Relaxed structures: P-3m1 CaZn2P2(0001) on P21/c La2Si2O7(001)

7 cells of CaZn2P2(0001) on 2 of La2Si2O7(001), with [1-540] along [110]; the film is strained by +2.4% and −4.7% in the plane and +0.9% along its normal. The learned potential PET-MAD placed the film on the substrate, for up to three pairs of terminations. DFT then relaxed up to 6 Å on each side of the interface, with the rest of the substrate held and the rest of the film rigid, and the same atoms of each slab alone.

The interface (28 Ca, 24 La, 84 O, 56 P, 24 Si and 56 Zn atoms), relaxed in r2SCAN+rVV10:
272
Lattice="5.4243 8.7458 0 -5.4243 8.7458 0 0 0 60.48" pbc="T T F"
O -1.926 3.251 6.976
O -1.926 11.997 6.976
La -3.741 10.898 7.514
La 1.684 10.898 7.514
O 0.544 3.92 7.6
O 0.544 12.666 7.6
Si -1.016 4.219 7.919
Si -1.016 12.964 7.919
O -1.374 5.777 7.954
O -1.374 14.523 7.954
O -4.178 6.981 9.124
O 1.246 6.981 9.124
O 0.098 1.232 9.188
La -1.108 7.543 9.211
La 4.316 7.543 9.211
O 0.098 9.978 9.188
O -2.484 9.982 9.421
O 2.94 9.982 9.421
O -1.272 3.617 9.463
O -1.272 12.363 9.463
Si -1.139 2.062 9.888
Si -1.139 10.808 9.888
Si -3.954 6.635 10.667
Si 1.471 6.635 10.667
O 1.414 5.079 11.138
O 1.414 13.825 11.138
O -2.571 7.35 11.171
O 2.853 7.35 11.171
O 0.222 7.448 11.393
La -3.961 9.674 11.436
La 1.464 9.674 11.436
O 0.222 16.194 11.393
O -0.895 1.913 11.474
O -0.895 10.659 11.474
Si 1.575 4.435 12.629
O -3.46 11.619 12.565
O 1.965 11.619 12.565
Si 1.575 13.18 12.629
La -1.223 7.076 13.316
La 4.201 7.076 13.316
O -2.616 5.109 13.443
O 2.808 5.109 13.443
O 0.219 4.668 13.509
O 0.219 13.414 13.509
O -2.697 9.041 13.606
O 2.728 9.041 13.606
O 0.138 0.736 13.672
O 0.138 9.482 13.672
La -1.255 2.703 13.8
La -1.255 11.449 13.8
Si -4.053 8.808 14.487
Si 1.371 8.808 14.487
O -4.443 7.246 14.55
O 0.981 7.246 14.55
O -1.645 6.428 15.615
O 3.78 6.428 15.615
La 1.495 5.317 15.671
La 1.495 14.063 15.671
O -2.654 11.843 15.806
O 2.77 11.843 15.806
O -3.883 9.431 15.98
O 1.542 9.431 15.98
O 0.181 3.019 16.062
O 0.181 11.764 16.062
Si -3.879 10.971 16.486
Si 1.545 10.971 16.486
Si -1.358 6.52 17.198
Si -1.358 15.266 17.198
O 0.006 5.727 17.622
O 0.006 14.473 17.622
O -1.354 8.061 17.704
O 4.07 8.061 17.704
O -2.583 5.648 17.878
O 2.841 5.648 17.878
La -1.307 3.428 18.014
La -1.307 12.174 18.014
O -3.592 11.064 18.069
O 1.832 11.064 18.069
O -0.794 1.5 19.134
O -0.794 10.246 19.134
Si -1.184 8.684 19.197
Si 4.24 8.684 19.197
La 1.442 6.043 19.884
La 1.442 14.788 19.884
O 0.049 8.01 20.012
O 0.049 16.756 20.012
O -2.54 8.451 20.078
O 2.884 8.451 20.078
O -0.031 4.078 20.175
O -2.621 12.383 20.241
O 2.803 12.383 20.241
O -0.031 12.824 20.175
La -4.014 10.415 20.368
La 1.41 10.415 20.368
Si -1.385 4.285 21.083
Si -1.385 13.043 21.065
O -1.78 14.605 21.121
O -1.751 5.852 21.197
O 0.973 15.455 22.097
La 4.098 7.804 22.238
La -1.193 7.851 22.199
O -0.062 1.249 22.33
O 1.106 6.759 22.254
O -0.013 10.049 22.324
O -1.225 3.635 22.575
O -2.663 10.156 22.568
O -1.217 12.412 22.56
O 2.734 10.127 22.702
Si -1.268 10.863 23.041
Si -1.265 2.089 23.097
Si -4.08 6.667 23.643
Si 1.315 6.624 23.855
O -2.752 7.533 24.056
O 1.67 13.86 24.105
O 1.275 5.056 24.323
O 2.642 7.472 24.31
O 0.142 16.294 24.345
O 0.053 7.476 24.51
O -0.937 1.854 24.65
La -4.108 9.844 24.568
O -1.004 10.518 24.587
La 1.212 9.897 24.662
O -0.665 13.643 25.336
Si 0.89 13.389 25.516
La -1.631 6.232 25.828
Si 1.334 4.434 25.871
O -3.626 11.628 25.94
O 1.31 11.891 25.941
La 4.151 6.83 26.186
O -0.219 4.572 26.391
O 1.545 14.591 26.452
O 2.314 5.468 26.622
Zn -3.274 10.795 27.921
Zn 0.695 11.834 28.065
P -4.825 8.935 28.22
Zn -0.764 4.251 28.333
Zn -4.038 6.713 28.28
Zn 3.745 9.433 28.401
Zn -0.119 8.152 28.462
Zn 2.766 5.458 28.553
P -0.986 10.242 28.556
P 2.162 7.748 28.805
P -1.672 6.443 28.854
P 2.94 11.491 28.885
P -0.259 13.88 28.932
P 1.354 3.811 29.26
Ca -2.543 8.59 30.581
Ca 4.449 7.234 30.694
Ca 1.367 9.84 30.689
Ca -1.722 12.209 30.739
Ca 2.104 13.52 30.699
Ca -0.247 2.248 30.78
Ca 0.571 6.023 30.778
P -1.004 4.372 32.529
P 2.886 5.619 32.521
P -4.091 6.887 32.47
P -0.23 8.137 32.484
P 3.648 9.352 32.508
P -3.323 10.601 32.519
P 0.56 11.869 32.522
Zn 1.288 3.981 33.226
Zn -1.811 6.48 33.226
Zn 2.063 7.729 33.226
Zn -4.911 8.979 33.226
Zn -1.037 10.228 33.226
Zn 2.838 11.477 33.226
Zn -0.262 13.976 33.226
Zn -0.974 4.353 35.023
Zn 2.9 5.603 35.023
Zn -4.074 6.852 35.023
Zn -0.2 8.101 35.023
Zn 3.675 9.351 35.023
Zn -3.299 10.6 35.023
Zn 0.575 11.85 35.023
P 1.318 3.958 35.747
P -1.782 6.457 35.747
P 2.093 7.706 35.747
P -4.881 8.956 35.747
P -1.007 10.205 35.747
P 2.868 11.454 35.747
P -0.232 13.953 35.747
Ca -0.231 2.293 37.549
Ca 0.544 6.042 37.549
Ca 4.418 7.291 37.549
Ca -2.556 8.54 37.549
Ca 1.319 9.79 37.549
Ca -1.781 12.289 37.549
Ca 2.093 13.538 37.549
P -1.004 4.375 39.353
P 2.87 5.624 39.353
P -4.104 6.873 39.353
P -0.229 8.123 39.353
P 3.645 9.372 39.353
P -3.329 10.622 39.353
P 0.546 11.871 39.353
Zn 1.288 3.981 40.076
Zn -1.811 6.48 40.076
Zn 2.063 7.729 40.076
Zn -4.911 8.979 40.076
Zn -1.037 10.228 40.076
Zn 2.838 11.477 40.076
Zn -0.262 13.976 40.076
Zn -0.974 4.353 41.873
Zn 2.9 5.603 41.873
Zn -4.074 6.852 41.873
Zn -0.2 8.101 41.873
Zn 3.675 9.351 41.873
Zn -3.299 10.6 41.873
Zn 0.575 11.85 41.873
P 1.318 3.958 42.597
P -1.782 6.457 42.597
P 2.093 7.706 42.597
P -4.881 8.956 42.597
P -1.007 10.205 42.597
P 2.868 11.454 42.597
P -0.232 13.953 42.597
Ca -0.231 2.293 44.399
Ca 0.544 6.042 44.399
Ca 4.418 7.291 44.399
Ca -2.556 8.54 44.399
Ca 1.319 9.79 44.399
Ca -1.781 12.289 44.399
Ca 2.093 13.538 44.399
P -1.004 4.375 46.203
P 2.87 5.624 46.203
P -4.104 6.873 46.203
P -0.229 8.123 46.203
P 3.645 9.372 46.203
P -3.329 10.622 46.203
P 0.546 11.871 46.203
Zn 1.288 3.981 46.926
Zn -1.811 6.48 46.926
Zn 2.063 7.729 46.926
Zn -4.911 8.979 46.926
Zn -1.037 10.228 46.926
Zn 2.838 11.477 46.926
Zn -0.262 13.976 46.926
Zn -0.974 4.353 48.723
Zn 2.9 5.603 48.723
Zn -4.074 6.852 48.723
Zn -0.2 8.101 48.723
Zn 3.675 9.351 48.723
Zn -3.299 10.6 48.723
Zn 0.575 11.85 48.723
P 1.31 3.965 49.438
P -1.79 6.464 49.438
P 2.084 7.713 49.438
P -4.89 8.963 49.438
P -1.015 10.212 49.438
P 2.859 11.461 49.438
P -0.24 13.96 49.438
Ca -0.262 2.315 51.221
Ca 0.513 6.063 51.221
Ca 4.387 7.313 51.221
Ca -2.587 8.562 51.221
Ca 1.288 9.812 51.221
Ca -1.812 12.31 51.221
Ca 2.062 13.56 51.221
P -1.013 4.389 53.15
P 2.862 5.639 53.15
P -4.112 6.888 53.15
P -0.238 8.137 53.15
P 3.637 9.387 53.15
P -3.337 10.636 53.15
P 0.537 11.886 53.15
Zn 1.268 4.001 53.523
Zn -1.832 6.5 53.523
Zn 2.043 7.749 53.523
Zn -4.931 8.998 53.523
Zn -1.057 10.248 53.523
Zn 2.818 11.497 53.523
Zn -0.282 13.996 53.523

The strained slab of P-3m1 CaZn2P2(0001) alone (28 Ca, 56 P and 56 Zn atoms), relaxed in r2SCAN+rVV10:
140
Lattice="5.4243 8.7458 0 -5.4243 8.7458 0 0 0 38.4" pbc="T T F"
Zn -0.969 4.341 6.649
Zn 2.905 5.59 6.649
Zn -4.069 6.84 6.648
Zn -0.195 8.089 6.648
Zn 3.68 9.338 6.648
Zn -3.294 10.588 6.649
Zn 0.58 11.837 6.649
P 1.314 3.951 7.021
P -1.785 6.449 7.021
P 2.089 7.698 7.021
P -4.885 8.949 7.021
P -1.01 10.197 7.021
P 2.865 11.447 7.021
P -0.235 13.946 7.021
Ca -0.21 2.277 8.937
Ca 0.565 6.025 8.938
Ca 4.439 7.274 8.937
Ca -2.535 8.524 8.937
Ca 1.34 9.773 8.937
Ca -1.76 12.272 8.937
Ca 2.114 13.521 8.937
P -1.007 4.375 10.735
P 2.867 5.624 10.735
P -4.106 6.873 10.735
P -0.232 8.123 10.735
P 3.642 9.373 10.735
P -3.332 10.622 10.735
P 0.543 11.871 10.735
Zn 1.278 3.985 11.452
Zn -1.822 6.484 11.452
Zn 2.053 7.733 11.452
Zn -4.921 8.982 11.452
Zn -1.047 10.232 11.452
Zn 2.828 11.481 11.452
Zn -0.272 13.98 11.452
Zn -0.985 4.357 13.249
Zn 2.89 5.606 13.249
Zn -4.084 6.856 13.249
Zn -0.21 8.105 13.249
Zn 3.665 9.355 13.249
Zn -3.309 10.604 13.249
Zn 0.565 11.853 13.249
P 1.308 3.962 13.973
P -1.792 6.461 13.973
P 2.083 7.71 13.973
P -4.891 8.959 13.973
P -1.017 10.209 13.973
P 2.858 11.458 13.973
P -0.242 13.957 13.973
Ca -0.241 2.297 15.775
Ca 0.534 6.045 15.775
Ca 4.408 7.295 15.775
Ca -2.566 8.544 15.775
Ca 1.308 9.793 15.775
Ca -1.791 12.292 15.775
Ca 2.083 13.542 15.775
P -1.014 4.378 17.579
P 2.86 5.628 17.579
P -4.114 6.877 17.579
P -0.239 8.127 17.579
P 3.635 9.376 17.579
P -3.339 10.625 17.579
P 0.536 11.875 17.579
Zn 1.278 3.985 18.302
Zn -1.822 6.484 18.302
Zn 2.053 7.733 18.302
Zn -4.921 8.982 18.302
Zn -1.047 10.232 18.302
Zn 2.828 11.481 18.302
Zn -0.272 13.98 18.302
Zn -0.985 4.357 20.099
Zn 2.89 5.606 20.099
Zn -4.084 6.856 20.099
Zn -0.21 8.105 20.099
Zn 3.665 9.355 20.099
Zn -3.309 10.604 20.099
Zn 0.565 11.853 20.099
P 1.308 3.962 20.823
P -1.792 6.461 20.823
P 2.083 7.71 20.823
P -4.891 8.959 20.823
P -1.017 10.209 20.823
P 2.858 11.458 20.823
P -0.242 13.957 20.823
Ca -0.241 2.297 22.625
Ca 0.534 6.045 22.625
Ca 4.408 7.295 22.625
Ca -2.566 8.544 22.625
Ca 1.308 9.793 22.625
Ca -1.791 12.292 22.625
Ca 2.083 13.542 22.625
P -1.014 4.378 24.429
P 2.86 5.628 24.429
P -4.114 6.877 24.429
P -0.239 8.127 24.429
P 3.635 9.376 24.429
P -3.339 10.625 24.429
P 0.536 11.875 24.429
Zn 1.278 3.985 25.152
Zn -1.822 6.484 25.152
Zn 2.053 7.733 25.152
Zn -4.921 8.982 25.152
Zn -1.047 10.232 25.152
Zn 2.828 11.481 25.152
Zn -0.272 13.98 25.152
Zn -0.985 4.357 26.949
Zn 2.89 5.606 26.949
Zn -4.084 6.856 26.949
Zn -0.21 8.105 26.949
Zn 3.665 9.355 26.949
Zn -3.309 10.604 26.949
Zn 0.565 11.853 26.949
P 1.299 3.969 27.664
P -1.8 6.467 27.664
P 2.074 7.717 27.664
P -4.9 8.966 27.664
P -1.025 10.216 27.664
P 2.849 11.465 27.664
P -0.25 13.964 27.664
Ca -0.272 2.319 29.448
Ca 0.503 6.067 29.448
Ca 4.377 7.316 29.448
Ca -2.597 8.566 29.448
Ca 1.278 9.815 29.448
Ca -1.822 12.314 29.448
Ca 2.052 13.563 29.448
P -1.023 4.393 31.377
P 2.852 5.642 31.377
P -4.122 6.892 31.377
P -0.248 8.141 31.377
P 3.627 9.39 31.377
P -3.347 10.64 31.377
P 0.527 11.889 31.377
Zn 1.258 4.005 31.749
Zn -1.842 6.503 31.749
Zn 2.033 7.753 31.749
Zn -4.941 9.002 31.749
Zn -1.067 10.252 31.749
Zn 2.808 11.501 31.749
Zn -0.292 14 31.749

The interface (28 Ca, 24 La, 84 O, 56 P, 24 Si and 56 Zn atoms), relaxed in r2SCAN+rVV10:
272
Lattice="5.4243 8.7458 0 -5.4243 8.7458 0 0 0 60.48" pbc="T T F"
O -0.005 4.089 6.568
O -0.005 12.835 6.568
O -2.684 12.591 6.737
O 2.74 12.591 6.737
La 1.495 5.597 6.818
La 1.495 14.343 6.818
Si -1.318 4.247 7.466
Si -1.318 12.992 7.466
O -1.51 5.895 7.703
O -1.51 14.64 7.703
O -1.134 3.49 8.899
O 1.218 6.728 8.865
O -1.134 12.236 8.899
O 1.218 15.474 8.865
La -1.241 7.782 9.1
La 4.183 7.782 9.1
O 0.071 1.001 9.154
O 0.071 9.747 9.154
O -2.416 9.898 9.488
O 3.008 9.898 9.488
Si -1.078 2.062 9.672
Si -1.078 10.808 9.672
Si -4.023 6.577 10.471
Si 1.401 6.577 10.471
O 1.389 5.036 10.944
O 1.389 13.782 10.944
O -2.671 7.328 10.962
O 2.753 7.328 10.962
O 0.139 7.409 11.106
O 0.139 16.154 11.106
O -0.738 2.287 11.248
La -4.012 9.739 11.214
La 1.412 9.739 11.214
O -0.738 11.032 11.248
Si 1.575 4.435 12.449
O -3.46 11.619 12.385
O 1.965 11.619 12.385
Si 1.575 13.18 12.449
La -1.223 7.076 13.136
La 4.201 7.076 13.136
O 0.219 4.668 13.329
O -2.616 5.109 13.263
O 2.808 5.109 13.263
O 0.219 13.414 13.329
O -2.697 9.041 13.426
O 2.728 9.041 13.426
O 0.138 0.736 13.492
O 0.138 9.482 13.492
La -1.255 2.703 13.619
La -1.255 11.449 13.619
Si -4.053 8.808 14.307
Si 1.371 8.808 14.307
O -4.443 7.246 14.37
O 0.981 7.246 14.37
O -1.645 6.428 15.435
O 3.78 6.428 15.435
La 1.495 5.317 15.49
La 1.495 14.063 15.49
O -2.654 11.843 15.626
O 2.77 11.843 15.626
O -3.883 9.431 15.8
O 1.542 9.431 15.8
O 0.181 3.019 15.882
O 0.181 11.764 15.882
Si -3.879 10.971 16.306
Si 1.545 10.971 16.306
Si -1.358 6.52 17.018
Si -1.358 15.266 17.018
O 0.006 5.727 17.442
O 0.006 14.473 17.442
O -1.354 8.061 17.524
O 4.07 8.061 17.524
O -2.583 5.648 17.698
O 2.841 5.648 17.698
La -1.307 3.428 17.833
La -1.307 12.174 17.833
O -3.592 11.064 17.889
O 1.832 11.064 17.889
O -0.794 1.5 18.953
Si -1.184 8.684 19.017
Si 4.24 8.684 19.017
O -0.794 10.246 18.953
La 1.442 6.043 19.704
La 1.442 14.788 19.704
O 0.049 8.01 19.832
O 0.049 16.756 19.832
O -2.54 8.451 19.898
O 2.884 8.451 19.898
O -0.031 4.078 19.994
O -0.031 12.824 19.994
O -2.621 12.383 20.061
O 2.803 12.383 20.061
La -4.014 10.415 20.188
La 1.41 10.415 20.188
Si -1.387 4.326 20.865
O -1.808 5.876 20.882
Si -1.388 13.065 20.874
O 3.628 5.87 20.95
O 0.948 15.34 22.04
O 0.852 6.362 22.06
La -1.274 7.726 22.104
La 4.199 7.824 22.053
O 0.071 1.403 22.23
O 0.051 10.037 22.229
O -1.235 3.753 22.394
O -2.576 10.134 22.351
O 2.878 10.167 22.43
O -1.196 12.427 22.379
Si -1.215 10.877 22.832
Si -1.194 2.211 22.877
Si 1.248 6.629 23.605
Si 1.196 15.543 23.626
O 2.583 7.553 23.754
O -2.85 7.605 23.907
O 0.085 16.637 24.128
O 0.102 7.67 24.151
La 1.413 9.62 24.242
La -3.945 9.781 24.278
O -1.098 10.683 24.446
O 0.98 14.101 24.354
O -0.944 2.07 24.483
O 1.382 5.245 24.45
O 1.596 11.684 25.396
Si 1.587 13.32 25.625
O -3.549 11.75 25.757
Si 1.614 4.63 25.935
O -2.348 5.018 25.961
La -1.129 11.948 26.41
La -1.316 3.188 26.472
O 2.994 5.168 26.62
O 0.275 4.837 26.81
O 0.565 13.454 26.895
Zn 3.461 6.011 28.424
Zn 1.2 12.606 28.645
Zn -0.171 5.046 28.733
Zn -3.389 7.343 28.741
Zn 0.528 8.652 28.731
P -1.791 9.039 28.924
Zn 4.374 9.763 28.926
P 2.089 10.375 28.878
Zn -2.739 11.096 29.087
P -0.28 16.395 29.109
P 0.431 2.768 29.363
P -2.517 5.301 29.361
P 1.342 6.623 29.418
P -1.124 12.746 29.467
Ca -1.841 3.228 31.133
Ca -1.022 6.962 31.115
Ca 2.863 8.169 31.14
Ca -0.249 10.682 31.129
Ca 0.505 14.433 31.131
Ca 2.023 4.491 31.187
Ca -4.21 9.38 31.169
P -3.353 7.34 32.94
P 0.524 8.597 32.934
P 4.385 9.846 32.937
P -2.586 11.081 32.928
P 1.29 12.336 32.938
P -0.267 4.85 32.958
P 3.623 6.098 32.96
Zn 0.556 2.736 33.66
Zn -2.544 5.235 33.66
Zn 1.331 6.484 33.66
Zn -1.769 8.983 33.66
Zn 2.106 10.232 33.66
Zn -0.994 12.731 33.66
Zn -0.219 16.479 33.66
Zn -0.281 4.863 35.457
Zn 3.593 6.112 35.457
Zn -3.381 7.361 35.457
Zn 0.494 8.611 35.457
Zn 4.368 9.86 35.457
Zn -2.606 11.11 35.457
Zn 1.268 12.359 35.457
P 0.526 2.759 36.181
P -2.574 5.258 36.181
P 1.301 6.507 36.181
P -1.799 9.006 36.181
P 2.076 10.255 36.181
P -1.024 12.754 36.181
P -0.249 16.502 36.181
Ca -1.799 3.174 37.983
Ca 2.075 4.424 37.983
Ca -1.024 6.923 37.983
Ca 2.85 8.172 37.983
Ca -4.124 9.421 37.983
Ca -0.249 10.671 37.983
Ca 0.525 14.419 37.983
P -0.252 4.841 39.787
P 3.623 6.091 39.787
P -3.351 7.34 39.787
P 0.523 8.589 39.787
P 4.398 9.839 39.787
P -2.576 11.088 39.787
P 1.298 12.338 39.787
Zn 0.556 2.736 40.51
Zn -2.544 5.235 40.51
Zn 1.331 6.484 40.51
Zn -1.769 8.983 40.51
Zn 2.106 10.232 40.51
Zn -0.994 12.731 40.51
Zn -0.219 16.479 40.51
Zn -0.281 4.863 42.306
Zn 3.593 6.112 42.306
Zn -3.381 7.361 42.306
Zn 0.494 8.611 42.306
Zn 4.368 9.86 42.306
Zn -2.606 11.11 42.306
Zn 1.268 12.359 42.306
P 0.526 2.759 43.031
P -2.574 5.258 43.031
P 1.301 6.507 43.031
P -1.799 9.006 43.031
P 2.076 10.255 43.031
P -1.024 12.754 43.031
P -0.249 16.502 43.031
Ca -1.799 3.174 44.833
Ca 2.075 4.424 44.833
Ca -1.024 6.923 44.833
Ca 2.85 8.172 44.833
Ca -4.124 9.421 44.833
Ca -0.249 10.671 44.833
Ca 0.525 14.419 44.833
P -0.252 4.841 46.637
P 3.623 6.091 46.637
P -3.351 7.34 46.637
P 0.523 8.589 46.637
P 4.398 9.839 46.637
P -2.576 11.088 46.637
P 1.298 12.338 46.637
Zn 0.556 2.736 47.359
Zn -2.544 5.235 47.359
Zn 1.331 6.484 47.359
Zn -1.769 8.983 47.359
Zn 2.106 10.232 47.359
Zn -0.994 12.731 47.359
Zn -0.219 16.479 47.359
Zn -0.281 4.863 49.156
Zn 3.593 6.112 49.156
Zn -3.381 7.361 49.156
Zn 0.494 8.611 49.156
Zn 4.368 9.86 49.156
Zn -2.606 11.11 49.156
Zn 1.268 12.359 49.156
P 0.534 2.752 49.872
P -2.565 5.251 49.872
P 1.309 6.5 49.872
P -1.79 8.999 49.872
P 2.084 10.249 49.872
P -1.016 12.747 49.872
P -0.241 16.495 49.872
Ca -1.769 3.153 51.655
Ca 2.106 4.402 51.655
Ca -0.994 6.901 51.655
Ca 2.881 8.15 51.655
Ca -4.093 9.4 51.655
Ca -0.219 10.649 51.655
Ca 0.556 14.397 51.655
P -0.243 4.827 53.584
P 3.631 6.076 53.584
P -3.343 7.325 53.584
P 0.532 8.575 53.584
P 4.406 9.824 53.584
P -2.568 11.074 53.584
P 1.307 12.323 53.584
Zn 0.576 2.716 53.957
Zn -2.524 5.215 53.957
Zn 1.351 6.464 53.957
Zn -1.749 8.963 53.957
Zn 2.126 10.213 53.957
Zn -0.974 12.711 53.957
Zn -0.199 16.46 53.957
